Relaxed point defects in GaSiAsS (R3m)

Each is one defect in a periodic cell, named by the atoms that it adds and removes. Nearby atoms may have rearranged, and its site needn't be the most stable one. Unless it was free, the lattice is the bulk crystal's, which may come from another functional.

One interstitial H atom (As12Ga12HS12Si12, charge +1), loosely relaxed in r2SCAN+rVV10:
49
Lattice="-5.444 9.4292 0 -7.2586 2.0954 -7.8453 -9.0733 1.0477 7.8453" pbc="T T T"
Si -7.383 2.032 -5.473
Si -9.054 5.257 -5.422
Si -10.869 8.399 -5.423
As -9.069 3.169 -4.3
As -10.85 6.314 -4.307
As -7.248 6.302 -4.293
As -12.681 9.431 -4.299
As -9.059 9.439 -4.295
H -5.427 3.154 -3.244
S -1.813 1.061 -1.038
S -14.5 4.199 -0.983
S -10.847 4.202 -1.031
S -7.229 4.191 -1.001
S -3.616 4.196 -1.005
S -9.046 7.345 -1.006
S -5.429 7.329 -1.037
S -16.323 7.355 -1.032
S -12.668 7.356 -1.033
S -18.122 10.473 -1.029
S -14.497 10.482 -0.999
S -10.873 10.496 -0.996
Ga -12.65 3.141 -0.025
Ga -9.046 3.151 0.042
Ga -18.123 6.296 0.021
Ga -14.495 6.336 -0.027
Ga -10.863 6.298 0.019
Ga -7.235 6.292 0.039
Ga -19.943 9.446 0.021
Ga -16.311 9.442 0.043
Ga -12.682 9.443 0.045
Ga -9.056 9.444 0.038
Ga -5.461 9.423 -0.029
Ga -5.421 3.157 0.069
Si -12.543 3.092 2.375
Si -9.036 3.161 2.446
Si -10.861 6.309 2.42
Si -7.246 6.292 2.443
Si -14.488 6.461 2.375
Si -9.069 9.447 2.442
Si -12.675 9.462 2.45
Si -5.42 3.165 2.463
Si -16.312 9.448 2.454
As -14.499 4.207 3.081
As -10.845 4.224 3.546
As -12.658 7.359 3.548
As -9.052 7.351 3.534
As -14.494 10.496 3.546
As -5.419 1.07 3.556
As -7.232 4.21 3.556

One interstitial H atom (As12Ga12HS12Si12, atomic moments summing to 0.6 μB), relaxed in r2SCAN+rVV10:
49
Lattice="-5.444 9.4292 0 -7.2586 2.0954 -7.8453 -9.0733 1.0477 7.8453" pbc="T T T"
Ga -12.69 11.486 -7.795
Ga -10.831 8.309 -7.738
H -9.122 7.057 -6.373
Si -9.089 5.598 -5.536
Si -7.284 2.144 -5.384
Si -10.892 8.386 -5.347
As -9.074 3.296 -4.43
As -5.442 3.158 -4.306
As -7.226 6.296 -4.261
As -9.065 9.44 -4.278
As -12.719 9.484 -4.301
As -10.935 6.303 -4.246
S -1.805 0.964 -1.035
S -14.502 4.166 -0.979
S -10.888 4.172 -0.981
S -7.277 4.168 -0.984
S -3.648 4.159 -1.014
S -16.312 7.314 -0.999
S -12.698 7.323 -0.982
S -9.072 7.302 -0.981
S -5.414 7.291 -0.963
S -18.142 10.451 -0.961
S -14.532 10.464 -0.967
S -10.9 10.454 -0.975
Ga -1.817 3.077 -0.045
Ga -12.693 3.123 0.072
Ga -9.081 3.126 0.074
Ga -5.458 3.129 0.056
Ga -14.507 6.268 0.058
Ga -10.89 6.27 0.062
Ga -7.245 6.269 0.061
Ga -16.359 9.385 0.102
Ga -12.721 9.419 0.07
Ga -9.073 9.403 0.05
Si -12.7 3.148 2.473
Si -9.07 3.157 2.477
Si -5.449 3.153 2.46
Si -14.512 6.3 2.458
Si -10.883 6.306 2.464
Si -7.258 6.306 2.471
Si -16.315 9.432 2.502
Si -12.705 9.446 2.475
Si -9.052 9.463 2.459
As -5.437 1.059 3.546
As -10.884 4.211 3.554
As -7.25 4.206 3.553
As -12.697 7.344 3.552
As -9.066 7.364 3.553
As -14.496 10.506 3.577

One interstitial H atom (As32Ga32HS32Si32, charge -1), relaxed in r2SCAN+rVV10:
129
Lattice="-14.5173 0 0 -7.2586 -12.5723 0 -7.2586 -4.1908 15.6906" pbc="T T T"
Ga -21.777 -12.573 0.025
Ga -18.15 -12.571 0.029
Ga -14.522 -12.572 0.025
Ga -10.89 -12.576 0.028
Ga -19.959 -9.428 0.026
Ga -16.34 -9.427 0.027
Ga -12.707 -9.43 0.031
Ga -9.075 -9.431 0.03
Ga -18.15 -6.288 0.018
Ga -14.524 -6.286 0.03
Ga -10.891 -6.288 0.031
Ga -7.259 -6.287 0.03
Ga -16.334 -3.148 0.025
Ga -12.705 -3.144 0.028
Ga -9.076 -3.145 0.028
Ga -5.446 -3.148 0.024
Si -21.773 -12.574 2.423
Si -18.145 -12.573 2.427
Si -14.518 -12.573 2.422
Si -10.886 -12.572 2.427
Si -19.959 -9.428 2.425
Si -16.33 -9.427 2.425
Si -12.701 -9.428 2.429
Si -9.071 -9.428 2.428
Si -18.144 -6.282 2.42
Si -14.515 -6.283 2.429
Si -10.886 -6.283 2.429
Si -7.258 -6.284 2.428
Si -16.33 -3.141 2.425
Si -12.7 -3.142 2.427
Si -9.072 -3.142 2.426
Si -5.442 -3.141 2.424
As -19.961 -11.525 3.522
As -16.33 -11.524 3.522
As -12.705 -11.526 3.521
As -9.069 -11.526 3.521
As -18.145 -8.377 3.52
As -14.517 -8.38 3.524
As -10.886 -8.379 3.524
As -7.256 -8.38 3.524
As -16.332 -5.237 3.524
As -12.701 -5.236 3.527
As -9.072 -5.236 3.527
As -5.441 -5.237 3.522
As -14.515 -2.095 3.524
As -10.886 -2.096 3.526
As -7.257 -2.095 3.523
As -3.628 -2.096 3.524
S -10.892 -10.565 6.722
S -23.58 -13.637 6.836
S -19.959 -13.633 6.83
S -16.337 -13.635 6.833
S -12.71 -13.639 6.832
S -21.774 -10.486 6.812
S -18.151 -10.481 6.826
S -14.525 -10.491 6.82
S -19.956 -7.331 6.827
S -16.336 -7.332 6.83
S -12.717 -7.349 6.795
S -9.054 -7.344 6.786
S -18.145 -4.201 6.844
S -14.5 -4.21 6.842
S -10.889 -4.206 6.849
S -7.273 -4.206 6.841
Ga -10.88 -8.468 7.768
Ga -25.405 -14.675 7.88
Ga -19.968 -11.535 7.867
Ga -16.335 -11.537 7.87
Ga -12.693 -11.534 7.868
Ga -9.086 -11.528 7.865
Ga -21.78 -8.387 7.861
Ga -18.147 -8.382 7.871
Ga -14.512 -8.391 7.864
Ga -12.664 -5.294 7.921
Ga -9.109 -5.293 7.914
Ga -16.315 -5.236 7.886
Ga -5.458 -5.236 7.884
Ga -14.511 -2.123 7.883
Ga -10.89 -2.114 7.888
Ga -7.261 -2.12 7.882
H -10.878 -6.535 9.336
Si -10.885 -8.067 10.09
Si -25.406 -14.651 10.279
Si -21.793 -14.664 10.28
Si -18.142 -14.679 10.286
Si -14.495 -14.655 10.28
Si -23.652 -11.465 10.266
Si -19.967 -11.523 10.264
Si -16.326 -11.524 10.267
Si -12.649 -11.469 10.27
Si -21.773 -8.369 10.262
Si -18.143 -8.372 10.267
Si -14.513 -8.377 10.264
Si -12.716 -5.25 10.305
Si -9.063 -5.253 10.296
Si -19.968 -5.223 10.283
Si -16.322 -5.224 10.286
As -23.601 -13.572 11.347
As -21.79 -10.472 11.339
As -14.508 -10.476 11.348
As -10.895 -10.316 11.303
As -19.965 -13.619 11.359
As -16.325 -13.617 11.365
As -12.691 -13.572 11.359
As -18.147 -10.475 11.354
As -19.956 -7.331 11.36
As -16.328 -7.333 11.36
As -12.728 -7.344 11.391
As -9.043 -7.341 11.391
As -18.146 -4.182 11.367
As -14.529 -4.172 11.398
As -10.886 -4.199 11.379
As -7.249 -4.165 11.383
S -27.221 -15.714 14.671
S -23.596 -15.713 14.673
S -19.963 -15.715 14.673
S -16.335 -15.715 14.673
S -25.408 -12.573 14.662
S -21.779 -12.572 14.674
S -18.149 -12.574 14.675
S -14.52 -12.572 14.674
S -23.593 -9.431 14.666
S -19.964 -9.431 14.675
S -16.335 -9.431 14.674
S -12.707 -9.431 14.666
S -21.778 -6.286 14.672
S -18.149 -6.285 14.673
S -14.521 -6.286 14.672
S -10.89 -6.288 14.669
